Relaxed structures from a DFT study of gaseous Mn(OAc)2; name: bis(acetato)manganese

They can include metastable forms and fragments. An ion may have rearranged or come apart. Learned potentials proposed many of the starting structures.

The neutral form of Mn(OAc)2 (4 C, 6 H, 1 Mn and 4 O atoms, sextet), relaxed in ωB97X-D3(BJ):
15
pbc="F F F"
Mn 0.031 0.002 0.002
O 0.561 1.946 0.608
C -0.197 1.811 1.621
C -0.371 2.932 2.608
O -0.831 0.716 1.779
H -0.393 2.53 3.631
H -1.343 3.411 2.416
H 0.426 3.678 2.495
O 1.036 -1.739 -0.621
C 0.254 -1.803 -1.623
C 0.364 -2.929 -2.612
O -0.646 -0.911 -1.764
H 0.136 -2.568 -3.623
H 1.36 -3.386 -2.57
H -0.387 -3.69 -2.348

The cation of Mn(OAc)2 (4 C, 6 H, 1 Mn and 4 O atoms, charge +1, quintet), relaxed in ωB97X-D3(BJ):
15
pbc="F F F"
Mn 0.02 -0.014 0.019
O 0.725 1.657 0.611
C -0.184 1.699 1.526
C -0.336 2.817 2.478
O -0.965 0.672 1.501
H -0.759 2.452 3.424
H -1.049 3.534 2.035
H 0.626 3.325 2.626
O 1.004 -0.699 -1.465
C 0.223 -1.726 -1.489
C 0.338 -2.817 -2.477
O -0.686 -1.684 -0.574
H 1.376 -2.908 -2.824
H -0.038 -3.756 -2.05
H -0.297 -2.549 -3.34

The anion of Mn(OAc)2 (4 C, 6 H, 1 Mn and 4 O atoms, charge -1, septet), relaxed in ωB97X-D3(BJ):
15
pbc="F F F"
Mn -0.745 -1.779 0.397
O 0.428 -0.448 1.678
C -0.589 0.231 2.023
C -0.372 1.428 2.937
O -1.747 -0.041 1.618
H 0.006 2.265 2.327
H 0.389 1.196 3.696
H -1.314 1.734 3.412
O 0.978 -1.805 -1.204
C 0.275 -0.989 -1.851
C 0.793 -0.419 -3.163
O -0.862 -0.596 -1.439
H 1.164 0.602 -2.976
H 1.618 -1.029 -3.557
H -0.023 -0.349 -3.897
